Relaxed structures: amorphous SiO2/HfO2 with an oxide layer of 75% Tb and 25% Te

Each slab has the added oxide between SiO2 below and HfO2 above. Learned potentials melted, quenched and relaxed it. DFT then relaxed only its middle, for up to 12 steps.

A slab (Hf24O109Si24Tb6Te2), relaxed in r2SCAN:
165
Lattice="10.5 0 0 0 10.5 0 0 0 29" pbc="T T F"
O 7.251 0.693 5.042
O 4.544 0.043 5.125
O 0.292 7.362 5.072
O 1.915 9.595 5.197
O 9.718 9.804 5.157
O 3.735 7.748 5.266
O 5.562 2.706 5.515
O 0.119 4.393 5.49
Si 0.486 8.895 5.642
Si 3.477 9.357 5.647
Si 5.759 1.071 5.678
Si 8.717 0.44 5.773
O 9.642 1.796 5.772
O 4.323 5.068 5.772
Si 0.344 5.976 5.969
Si 3.5 6.407 6.229
Si 5.507 4.121 6.387
O 1.92 6.02 6.446
Si 10.071 3.192 6.484
O 6.832 5.11 6.519
O 9.479 6.137 6.898
O 8.721 3.647 7.249
O 8.28 10.356 7.245
O 5.866 0.78 7.275
O 0.529 8.757 7.276
O 3.595 9.379 7.276
Si 8.234 5.179 7.386
O 0.654 3.058 7.7
O 4.152 6.838 7.655
O 6.113 8.684 7.661
O 5.189 3.599 7.895
Si 6.819 10.139 7.928
Si 4.563 8.34 8.08
O 0.574 0.648 8.272
Si 0.458 9.596 8.648
Si 0.318 2.06 8.989
O 8.053 5.488 8.966
Si 4.875 3.914 9.447
O 9.546 9.532 9.48
O 7.125 10.43 9.482
O 9.307 1.755 9.609
O 4.297 5.411 9.667
O 4.566 8.167 9.695
O 1.62 9.207 9.699
Si 8.657 0.306 10.075
O 3.893 2.824 10.073
O 1.274 2.527 10.198
O 6.303 3.928 10.219
Si 7.306 5.179 10.37
Si 4.819 6.731 10.442
O 6.494 6.62 10.617
Si 2.684 2.243 10.977
O 2.863 0.646 11.057
Si 2.001 9.765 11.205
O 8.38 0.079 11.614
O 8.204 4.867 11.663
O 4.309 6.658 11.908
Tb 7.415 8.671 11.869
O 2.795 8.672 11.991
O 0.617 10.242 11.978
O 2.663 2.935 12.451
O 1.376 6.422 12.835
O 9.309 8.338 12.949
Si 8.076 4.347 13.225
O 5.9 9.018 13.182
Si 10.319 9.589 13.247
Te 3.048 7.103 13.282
O 6.668 3.553 13.602
O 9.24 3.363 13.737
O 3.672 5.225 13.744
Si 3.141 3.738 13.825
O 5.877 0.97 14.07
O 9.612 0.166 14.214
O 8.243 5.629 14.213
O 0.991 8.923 14.203
Tb 10.298 6.83 14.407
Si 5.613 9.899 14.512
Tb 0.301 2.025 14.562
Si 5.856 2.492 14.593
O 4.282 2.893 14.601
O 1.779 3.755 14.749
O 4.102 9.617 15.06
O 1.904 6.829 15.605
O 6.702 9.53 15.636
O 1.851 0.841 15.681
Hf 2.256 9.497 15.703
Tb 8.401 4.046 16.023
O 10.378 5.184 16.046
O 6.559 2.621 16.063
Tb 8.611 10.074 16.213
O 9.609 2.163 16.312
O 9.777 8.102 16.256
Te 1.732 5.117 16.436
O 1.894 8.99 17.64
O 0.936 3.573 17.927
O 4.688 3.44 17.988
O 8.016 6.044 17.956
O 4.764 0.847 18.054
O 8.147 0.794 18.084
Tb 2.86 2.111 18.105
O 8.116 3.397 18.116
O 1.169 6.28 18.139
Hf 9.655 7.34 18.095
O 4.674 8.634 18.149
O 7.955 8.621 18.072
O 0.929 0.914 18.207
O 4.603 6.17 18.192
Hf 6.281 2.228 18.292
Hf 9.857 2.159 18.43
Hf 3.004 7.503 18.573
Hf 6.305 7.455 18.554
O 10.037 8.864 19.389
Hf 4.566 4.69 19.605
Hf 1.197 10.058 19.619
Hf 4.656 10.094 19.631
O 2.794 3.662 19.747
Hf 1.075 4.767 19.685
Hf 8.105 4.759 19.671
Hf 8.118 10.014 19.665
O 6.346 3.615 19.859
O 9.867 3.597 19.935
O 2.906 0.866 20.024
O 6.412 0.906 20.044
O 9.789 6.151 19.992
O 2.877 8.839 20.016
O 6.373 8.861 19.996
O 9.794 0.837 20.131
O 2.83 6.15 20.124
O 6.425 6.158 20.098
O 1.113 4.998 21.764
O 4.613 4.996 21.762
O 8.11 4.999 21.765
O 1.114 10.249 21.761
O 4.611 10.245 21.762
O 8.11 10.248 21.759
O 1.113 2.275 21.956
O 4.612 2.272 21.957
O 8.111 2.275 21.956
O 1.111 7.524 21.955
O 4.612 7.521 21.956
O 8.111 7.523 21.956
Hf 2.861 1.158 22.247
Hf 6.361 1.158 22.247
Hf 9.862 1.161 22.243
Hf 2.861 6.407 22.245
Hf 6.361 6.407 22.247
Hf 9.861 6.409 22.247
Hf 1.113 3.744 23.347
Hf 4.613 3.743 23.345
Hf 8.112 3.743 23.347
Hf 1.113 8.994 23.343
Hf 4.612 8.991 23.346
Hf 8.112 8.994 23.343
O 2.863 5.035 23.718
O 6.359 5.034 23.719
O 9.862 5.037 23.72
O 2.861 10.284 23.719
O 6.362 10.285 23.718
O 9.861 10.287 23.713
O 2.862 2.594 23.774
O 6.363 2.594 23.773
O 9.862 2.595 23.771
O 2.861 7.843 23.77
O 6.362 7.844 23.772
O 9.862 7.846 23.771

A slab (Hf24O109Si24Tb6Te2), relaxed in r2SCAN:
165
Lattice="10.5 0 0 0 10.5 0 0 0 29" pbc="T T F"
O 6.674 5.241 5.091
O 9.338 4.465 5.232
O 5.724 2.921 5.336
O 8.583 6.984 5.321
O 5.652 0.36 5.465
O 3.814 4.537 5.546
O 0.932 2.723 5.608
O 0.122 8.522 5.563
O 7.84 9.416 5.559
Si 8.158 5.497 5.721
O 5.369 8.294 5.711
O 1.144 0.239 5.806
Si 5.435 4.437 5.79
O 3.397 1.702 5.899
O 3.029 6.829 5.928
Si 9.041 8.372 5.977
Si 5.002 1.686 6.082
Si 6.322 9.556 6.125
Si 0.051 3.935 6.186
Si 1.845 1.586 6.308
O 1.177 5.092 6.408
Si 1.333 9.261 6.41
Si 2.759 5.348 6.509
Si 4.019 7.942 6.543
O 2.973 9.179 6.453
O 8.157 5.403 7.349
O 5.596 4.886 7.352
O 5.412 1.902 7.627
O 9.838 3.473 7.58
O 8.956 8.503 7.599
O 6.14 9.698 7.743
O 1.737 1.59 7.928
O 4.577 7.365 7.98
O 0.969 8.95 7.966
O 3.217 5.222 8.092
Si 8.679 4.283 8.399
Si 4.744 5.787 8.405
Si 9.995 9.21 8.612
O 9.903 0.354 8.661
O 7.448 3.324 8.857
Si 6.058 2.374 9.029
Si 0.763 1.235 9.173
Si 5.932 9.917 9.346
O 6.691 0.901 9.633
O 4.326 10.021 9.665
O 9.309 4.749 9.798
O 5.261 5.714 9.872
O 1.769 0.365 10.116
O 0.086 2.34 10.076
O 10.137 8.759 10.117
O 5.184 2.98 10.169
O 6.571 8.862 10.379
O 8.273 6.948 10.54
Si 3.007 9.979 10.604
Tb 8.625 1.949 10.8
O 0.498 6.481 10.783
O 2.352 8.476 10.78
Si 9.459 5.931 10.887
Si 0.804 8.049 11.014
Si 7.159 7.735 11.456
Tb 5.366 4.625 11.696
O 7.42 3.604 12.014
O 3.428 0.05 12.087
O 9.329 0.36 12.119
O 6.178 6.747 12.221
O 9.272 5.465 12.424
O 0.295 8.516 12.475
O 3.568 2.823 12.565
O 9.716 2.953 12.598
O 8.068 8.589 12.558
Si 9.445 9.4 12.769
Si 8.599 4.106 12.998
Si 3.743 1.263 13.087
O 3.589 5.535 13.281
Te 0.709 1.936 13.4
O 5.255 1.092 13.714
O 5.557 3.718 14.085
O 1.295 3.649 14.198
O 2.63 1.384 14.336
Hf 3.457 3.742 14.422
O 9.798 9.68 14.351
O 8.531 4.122 14.591
Te 3.709 6.913 14.62
Si 5.731 2.248 14.806
O 2.091 7.768 14.815
O 10.235 1.785 15.024
O 7.137 1.749 15.462
Hf 8.636 0.343 15.579
Hf 10.296 4.092 15.679
O 4.451 2.458 15.824
O 3.225 5.417 15.753
O 9.918 5.959 15.883
Tb 0.001 8.096 15.89
O 8.047 9.056 16.04
O 1.247 3.971 17.161
O 0.825 9.997 17.287
Tb 2.662 1.909 17.414
O 9.242 3.655 17.401
O 9.066 0.52 17.491
Tb 8.091 5.676 17.451
O 3.692 0.002 17.644
O 1.332 7.211 17.578
O 3.797 7.341 17.629
O 6.504 0.195 17.703
O 3.677 3.808 17.805
O 9.271 7.604 17.784
Hf 2.643 5.511 17.866
O 6.614 7.206 17.926
Tb 7.578 2.182 17.986
O 6.537 4.216 18.106
Hf 2.448 8.939 18.074
Hf 7.643 9.017 18.072
O 1.025 1.9 18.917
Hf 10.402 0.183 19.058
Hf 10.479 3.656 19.095
Hf 5.1 0.265 19.168
Hf 5.013 3.629 19.24
Hf 5.081 7.41 19.196
Hf 0.036 7.14 19.255
O 1.203 5.378 19.356
O 6.167 1.985 19.546
O 9.117 5.499 19.503
O 3.708 1.931 19.559
O 9.122 2.042 19.645
O 4.034 5.581 19.585
O 1.084 8.966 19.596
O 6.221 9.051 19.576
O 8.956 9.242 19.648
O 3.734 8.964 19.677
O 4.951 0.26 21.292
O 10.202 0.269 21.296
O 4.945 3.764 21.287
O 10.196 3.778 21.293
O 4.952 7.259 21.295
O 10.204 7.283 21.304
O 2.421 0.267 21.488
O 7.671 0.268 21.492
O 2.416 3.767 21.48
O 7.668 3.773 21.486
O 2.422 7.269 21.491
O 7.674 7.272 21.499
Hf 3.532 2.018 21.769
Hf 8.781 2.022 21.773
Hf 3.536 5.516 21.77
Hf 8.786 5.522 21.783
Hf 3.537 9.017 21.775
Hf 8.79 9.022 21.787
Hf 0.948 0.271 22.881
Hf 6.197 0.265 22.88
Hf 0.948 3.77 22.876
Hf 6.194 3.766 22.875
Hf 0.954 7.272 22.886
Hf 6.199 7.264 22.883
O 4.897 2.017 23.245
O 10.148 2.029 23.247
O 4.901 5.509 23.248
O 2.091 2.021 23.298
O 7.339 2.018 23.298
O 2.098 5.516 23.297
O 7.344 5.515 23.307
O 10.155 5.526 23.256
O 2.097 9.022 23.304
O 4.902 9.013 23.253
O 7.343 9.018 23.309
O 10.153 9.03 23.267

A slab (Hf24O109Si24Tb6Te2), relaxed in r2SCAN:
165
Lattice="10.5 0 0 0 10.5 0 0 0 29" pbc="T T F"
O 9.456 5.36 5.037
O 4.896 7.964 5.033
O 6.75 5.894 5.059
O 4.37 0.25 5.334
O 0.571 7.324 5.333
O 1.628 4.806 5.42
O 2.514 9.02 5.435
O 4.18 5.397 5.491
Si 5.356 6.507 5.652
O 6.089 2.103 5.8
O 3.513 2.834 5.778
Si 0.357 5.767 5.772
Si 4.083 9.208 5.757
O 0.042 10.028 5.787
Si 8.049 5.33 5.864
Si 1.043 8.726 5.994
Si 3.06 4.377 6.092
Si 4.574 1.642 6.151
O 7.927 3.803 6.372
O 8.487 1.21 6.569
Si 7.349 2.369 6.781
Si 9.803 0.37 6.991
O 8.207 6.273 7.184
O 5.62 6.753 7.235
O 4.476 9.098 7.338
O 0.142 5.611 7.393
O 1.114 8.47 7.586
O 0.369 1.413 7.696
O 2.906 4.525 7.715
O 4.504 1.344 7.756
O 9.441 9.755 8.12
Si 4.758 7.742 8.172
O 6.78 2.412 8.317
Si 9.351 6.058 8.298
O 3.315 7.041 8.338
Si 0.017 8.71 8.744
Si 3.215 5.54 8.906
Si 5.55 1.666 9.007
O 9.679 7.379 9.126
O 8.72 4.87 9.178
Si 0.186 1.556 9.37
O 4.699 5.152 9.477
O 5.238 8.12 9.68
O 6.497 0.591 9.816
O 0.007 3.099 9.761
O 9.347 0.798 9.996
O 1.502 0.973 10.142
O 2.161 5.572 10.15
O 0.759 9.034 10.135
O 4.95 2.645 10.151
Si 9.183 3.861 10.335
Si 7.863 1.14 10.618
Si 5.093 4.168 10.712
O 8.052 2.764 10.761
O 3.287 9.59 10.811
Si 1.738 10.056 10.914
Si 4.448 8.469 11.077
O 6.376 4.665 11.522
O 9.652 4.869 11.494
Si 2.822 5.723 11.639
O 3.8 4.373 11.708
O 3.697 7.116 11.664
O 7.604 0.446 12.046
O 5.532 9.062 12.12
O 1.249 10.055 12.476
O 1.904 5.35 12.908
Si 6.835 9.745 12.874
O 7.949 8.632 13.117
Te 6.79 5.841 13.153
Te 10.248 4.777 13.327
O 10.053 6.591 13.43
O 2.108 1.842 13.684
O 8.154 4.463 13.68
O 5.294 2.637 13.823
Tb 3.392 3.568 13.843
Si 1.443 0.422 13.927
O 5.082 5.452 13.895
Tb 9.881 8.658 13.916
O 6.382 10.397 14.291
O 10.367 0.44 14.424
O 2.183 9.927 14.96
Hf 6.203 1.673 15.129
O 7.204 6.263 15.16
O 8.05 2.431 15.579
O 10.25 4.949 15.586
O 2.61 6.9 15.629
O 2.697 3.957 15.934
Hf 8.055 4.569 15.88
Tb 5.005 6.264 16.038
O 9.411 8.819 16.037
Tb 9.386 0.617 16.361
Hf 1.53 5.496 16.462
O 5.073 1.892 16.741
O 6.202 4.362 16.693
Tb 2.696 8.897 16.753
O 5.271 8.394 16.872
O 7.473 10.128 17.471
Tb 2.653 2.424 17.635
O 3.367 0.28 17.808
O 0.363 1.657 17.8
O 8.615 4.837 17.821
O 3.783 6.132 17.823
O 0.632 6.84 17.813
Si 6.474 8.84 17.85
O 0.759 9.554 17.751
Hf 9.673 8.259 17.943
O 7.578 7.599 18.112
O 7.905 2.115 18.235
Hf 5.899 2.965 18.25
O 1.054 4.237 18.28
Hf 9.658 3.179 18.682
O 4.053 3.589 18.824
O 5.902 9.52 19.258
O 9.356 9.735 19.356
Hf 0.817 0.192 19.491
Hf 7.694 0.497 19.488
O 6.344 4.465 19.498
Hf 7.728 5.888 19.529
Hf 4.359 5.516 19.562
Hf 0.658 5.76 19.605
Hf 3.994 10.469 19.651
O 2.414 1.539 19.93
O 5.898 1.556 19.901
O 9.529 7.038 19.905
O 2.392 9.407 19.902
O 5.924 6.827 20.046
O 9.528 1.647 20.079
O 9.538 4.475 20.12
O 2.491 6.384 20.091
O 0.711 0.452 21.678
O 4.221 0.452 21.679
O 7.712 0.45 21.682
O 0.711 5.702 21.678
O 4.218 5.703 21.68
O 7.712 5.699 21.682
O 0.71 2.975 21.871
O 4.213 2.977 21.872
O 7.71 2.975 21.878
O 0.713 8.227 21.87
O 4.215 8.227 21.874
O 7.713 8.226 21.876
Hf 2.463 1.863 22.162
Hf 5.962 1.859 22.167
Hf 9.46 1.86 22.165
Hf 2.463 7.113 22.162
Hf 5.964 7.11 22.166
Hf 9.462 7.111 22.164
Hf 0.712 4.447 23.26
Hf 4.213 4.446 23.262
Hf 7.711 4.446 23.265
Hf 0.714 9.697 23.26
Hf 4.216 9.697 23.263
Hf 7.714 9.695 23.265
O 2.464 0.489 23.631
O 5.963 0.486 23.641
O 9.463 0.488 23.637
O 2.461 5.739 23.632
O 5.962 5.737 23.639
O 9.461 5.739 23.636
O 2.461 3.299 23.686
O 5.959 3.296 23.692
O 9.463 3.298 23.689
O 2.463 8.549 23.687
O 5.964 8.545 23.691
O 9.466 8.548 23.688

A slab (Hf24O109Si24Tb6Te2), relaxed in r2SCAN:
165
Lattice="10.5 0 0 0 10.5 0 0 0 30" pbc="T T F"
O 3.771 7.743 5.491
O 9.585 5.311 5.595
O 9.465 2.635 5.718
O 9.933 0.17 5.769
O 1.26 6.575 5.769
O 5.697 9.625 5.772
O 1.648 9.165 5.869
O 7.476 1.032 6.132
O 9.752 8.157 6.148
Si 2.315 7.725 6.188
Si 10.224 6.617 6.333
O 6.062 6.858 6.263
Si 5.131 8.196 6.278
Si 9.016 1.282 6.486
O 4.958 1.707 6.469
Si 9.757 3.975 6.523
Si 0.182 9.459 6.485
Si 6.038 0.501 6.595
O 5.662 4.224 6.837
O 0.708 3.971 7.24
Si 4.71 3.021 7.407
O 3.136 3.356 7.435
Si 5.891 5.716 7.437
O 8.655 4.036 7.712
O 2.402 7.455 7.798
O 4.741 8.423 7.849
O 9.818 6.382 7.904
O 9.345 1.273 8.106
O 0.458 9.829 8.061
O 6.136 0.165 8.155
Si 1.774 3.389 8.305
O 4.539 5.926 8.328
O 7.151 5.95 8.426
Si 8.667 5.42 8.546
Si 3.788 7.325 8.605
O 1.317 1.88 8.736
Si 0.189 0.711 8.895
O 5.104 2.772 8.951
O 1.949 4.25 9.659
Si 5.905 10.347 9.726
O 9.051 5.541 10.143
O 3.552 7.338 10.172
O 7.115 9.396 10.216
O 4.359 9.818 10.168
O 10.297 0.299 10.363
Si 5.904 2.717 10.395
O 6.215 1.15 10.583
O 7.223 3.567 10.599
O 10.361 7.854 10.637
Si 9.234 6.791 11.175
Si 0.055 9.406 11.151
Si 1.792 4.202 11.292
O 1.687 9.531 11.316
Si 3.304 9.707 11.428
O 7.812 7.469 11.484
O 4.885 2.962 11.647
Si 3.704 6.763 11.662
Si 7.694 9.082 11.723
O 0.295 4.183 11.787
O 2.603 5.59 11.826
O 2.411 2.84 11.925
O 9.256 9.526 12.148
Tb 8.618 3.882 12.248
O 5.149 6.316 12.215
O 3.646 0.515 12.296
O 3.607 8.321 12.388
Si 3.761 2.161 12.49
O 9.5 6.157 12.655
O 6.703 9.601 12.847
O 8.638 2.096 13.534
O 6.941 4.783 13.583
Si 5.721 5.817 13.691
Te 0.459 5.87 14.017
O 3.968 2.302 14.063
Tb 5.16 8.835 14.055
O 9.917 4.365 14.544
O 4.281 5.543 14.453
O 6.368 7.059 14.541
Te 8.021 1.564 15.18
O 10.03 6.962 15.175
O 4.214 10.142 15.357
O 1.976 4.598 15.453
Tb 8.126 5.632 15.507
O 7.53 3.291 15.836
Si 3.522 4.999 15.803
Hf 4.024 1.489 15.872
O 9.566 1.591 16.296
O 4.389 3.707 16.286
Tb 0.417 3.442 16.539
O 5.824 1.472 16.826
O 2.335 1.725 16.901
O 6.489 5.43 16.95
O 3.42 6.088 17.003
O 9.532 5.097 17.302
Hf 6.124 3.534 17.367
O 7.495 10.164 18.549
Tb 9.371 0.902 18.648
O 7.538 2.413 18.614
O 0.546 2.55 18.632
O 0.701 7.698 18.614
O 0.829 10.381 18.629
O 4.083 0.135 18.747
O 4.55 2.646 18.651
Tb 5.761 6.585 18.692
O 7.912 7.381 18.7
O 4.07 8.017 18.698
Hf 2.524 6.67 18.774
Hf 2.312 1.158 18.869
Hf 9.673 6.351 18.88
Hf 5.939 0.903 18.965
O 1.114 5.217 19.224
O 6.236 4.54 19.474
O 3.836 5.438 19.682
O 9.244 4.802 20.166
Hf 7.702 8.828 20.201
Hf 0.684 9.026 20.244
Hf 7.743 3.486 20.321
Hf 0.526 3.652 20.271
Hf 4.372 3.685 20.279
Hf 4.082 9.157 20.326
O 9.396 9.998 20.369
O 2.466 2.649 20.516
O 5.929 10.063 20.507
O 2.374 10.267 20.587
O 9.425 2.281 20.696
O 6.019 7.528 20.726
O 9.551 7.507 20.736
O 2.415 7.644 20.692
O 5.994 2.28 20.768
O 0.706 3.473 22.38
O 4.212 3.472 22.374
O 7.71 3.474 22.377
O 0.711 8.724 22.39
O 4.213 8.725 22.391
O 7.714 8.727 22.392
O 0.71 0.946 22.578
O 4.211 0.945 22.577
O 7.711 0.946 22.585
O 0.712 6.198 22.578
O 4.212 6.198 22.574
O 7.711 6.201 22.579
Hf 2.461 2.062 22.861
Hf 5.96 2.061 22.862
Hf 9.46 2.064 22.866
Hf 2.462 7.315 22.871
Hf 5.961 7.316 22.871
Hf 9.462 7.316 22.872
Hf 0.711 4.727 23.965
Hf 4.211 4.725 23.959
Hf 7.709 4.725 23.963
Hf 0.711 9.98 23.973
Hf 4.21 9.98 23.974
Hf 7.711 9.978 23.977
O 2.462 3.434 24.33
O 5.96 3.432 24.331
O 9.457 3.433 24.338
O 2.461 8.686 24.345
O 5.962 8.683 24.346
O 9.464 8.686 24.348
O 2.461 0.629 24.395
O 5.957 0.627 24.398
O 9.462 0.629 24.399
O 2.462 5.874 24.392
O 5.958 5.873 24.392
O 9.46 5.874 24.392

A slab (Hf24O109Si24Tb6Te2), relaxed in r2SCAN:
165
Lattice="10.5 0 0 0 10.5 0 0 0 30" pbc="T T F"
O 0.125 0.099 5.478
O 0.422 7.996 5.536
O 2.744 9.601 5.685
O 8.546 9.056 5.782
O 8.246 1.367 5.903
Si 1.164 9.407 5.944
O 8.871 6.288 6.045
O 7.656 3.997 6.087
Si 9.131 0.048 6.185
Si 9.46 7.758 6.266
O 4.395 0.877 6.635
O 6.388 6.367 6.622
O 4.925 8.612 6.7
Si 7.702 5.45 6.821
Si 7.792 2.586 6.892
Si 3.871 9.848 6.87
O 3.899 6.18 7.343
O 3.931 3.467 7.446
Si 5.206 7.167 7.383
O 6.352 2.299 7.546
O 1.158 9.436 7.556
Si 4.771 2.083 7.678
O 9.299 10.493 7.815
O 9.624 7.905 7.901
O 8.867 2.793 8.104
Si 3.706 4.853 8.278
O 7.91 5.144 8.427
Si 10.282 9.322 8.362
O 3.472 9.816 8.458
O 5.641 7.363 8.948
O 2.251 5.004 8.977
O 4.45 1.598 9.191
Si 8.786 3.986 9.214
Si 4.331 0.002 9.632
O 4.672 5.067 9.615
O 10.261 4.373 9.761
O 10.342 9.306 9.995
O 5.79 10.014 9.961
Si 1.341 4.54 10.226
Si 5.029 6.575 10.206
O 7.791 3.618 10.423
O 3.833 7.559 10.687
O 3.368 10.281 10.949
O 2.004 3.317 10.984
O 1.441 5.894 11.13
Si 9.681 9.006 11.464
O 5.913 6.299 11.558
O 8.11 8.78 11.581
O 8.54 1.447 11.727
Si 3.563 8.808 11.726
Si 7.561 2.773 11.77
O 6.109 2.07 11.872
Tb 3.881 2.671 11.88
O 10.193 7.515 12.048
Tb 6.49 10.202 11.98
Si 1.24 6.972 12.257
O 2.111 8.33 12.32
O 10.198 10.156 12.535
O 4.771 9.085 12.73
O 8.104 3.793 12.966
O 4.753 4.308 12.992
Si 5.293 5.795 13.005
Si 9.178 0.788 13.099
Tb 8.57 6.268 13.399
O 4.025 6.73 13.527
O 3.38 1.556 13.611
O 1.212 6.132 13.664
O 7.893 0.106 13.828
O 9.723 2.055 13.959
O 6.495 6.018 14.091
Si 8.749 3.259 14.573
O 9.31 4.819 14.818
O 9.932 7.471 14.909
Si 0.934 6.83 15.104
O 7.282 2.792 15.173
Te 4.081 7.54 15.264
O 2.172 7.918 15.327
O 4.98 10.48 15.318
Te 3.511 1.147 15.422
Tb 6.997 0.576 15.807
Tb 5.783 4.373 15.895
O 4.521 2.606 15.975
O 9.563 0.35 16.125
O 4.153 5.894 16.067
O 9.432 3.033 16.288
O 0.862 6.011 16.495
O 7.548 5.47 16.796
Tb 9.562 8.751 16.753
O 7.478 9.147 16.811
Si 10.01 1.645 16.955
Hf 9.557 5.026 16.996
O 1.079 1.919 17.089
O 6.584 0.84 18.168
O 9.169 6.786 18.244
O 9.172 1.563 18.384
O 5.974 4.086 18.411
O 0.554 4.382 18.447
O 3.536 1.215 18.468
O 3.551 7.258 18.488
O 3.088 4.201 18.676
O 8.555 4.156 18.748
Hf 1.937 2.427 18.825
Hf 7.185 5.827 18.835
O 6.353 7.64 18.778
O 9.296 9.416 18.782
Hf 7.155 9.472 18.821
Hf 1.989 6.004 18.886
O 1.096 8.057 18.887
Hf 7.24 2.529 19.006
O 1.144 0.33 19.167
Si 1.521 9.377 19.759
O 5.443 9.567 20.016
Hf 4.426 0.803 20.133
Hf 4.476 4.147 20.136
Hf 4.617 7.595 20.068
Hf 9.72 7.667 20.14
Hf 9.786 0.601 20.199
Hf 9.929 4.231 20.243
O 5.672 2.394 20.312
O 0.425 2.473 20.29
O 5.644 5.799 20.295
O 0.47 6.021 20.363
O 2.972 9.373 20.494
O 3.104 5.922 20.616
O 8.362 6.016 20.595
O 8.351 2.326 20.661
O 3.098 2.449 20.671
O 8.133 9.525 20.706
O 0.341 9.327 20.9
O 4.205 0.676 22.284
O 9.457 0.678 22.296
O 4.205 4.183 22.289
O 9.456 4.18 22.297
O 4.204 7.676 22.286
O 9.457 7.674 22.296
O 1.678 0.676 22.482
O 6.93 0.677 22.486
O 1.675 4.18 22.476
O 6.931 4.178 22.486
O 1.675 7.674 22.482
O 6.929 7.678 22.488
Hf 2.794 2.429 22.764
Hf 8.047 2.427 22.776
Hf 2.795 5.928 22.769
Hf 8.047 5.929 22.78
Hf 2.793 9.425 22.766
Hf 8.045 9.428 22.778
Hf 0.212 0.676 23.877
Hf 5.455 0.676 23.87
Hf 0.213 4.177 23.878
Hf 5.459 4.178 23.874
Hf 0.21 7.675 23.88
Hf 5.455 7.677 23.875
O 4.162 2.428 24.238
O 4.161 5.936 24.247
O 4.162 9.429 24.239
O 9.418 9.429 24.249
O 1.36 2.43 24.293
O 6.604 2.427 24.298
O 9.417 2.427 24.251
O 1.359 5.922 24.3
O 6.603 5.926 24.302
O 9.414 5.933 24.257
O 1.36 9.424 24.299
O 6.604 9.428 24.302
